Relaxed crystal structures

W2Mo (Fd-3m), relaxed in r2SCAN:
{"group": "Fd-3m", "origin": 2, "cell": {"a": 7.364}, "sites": [["Mo", "8a", 0.125, 0.125, 0.125], ["W", "16d", 0.5, 0.5, 0.5]]}
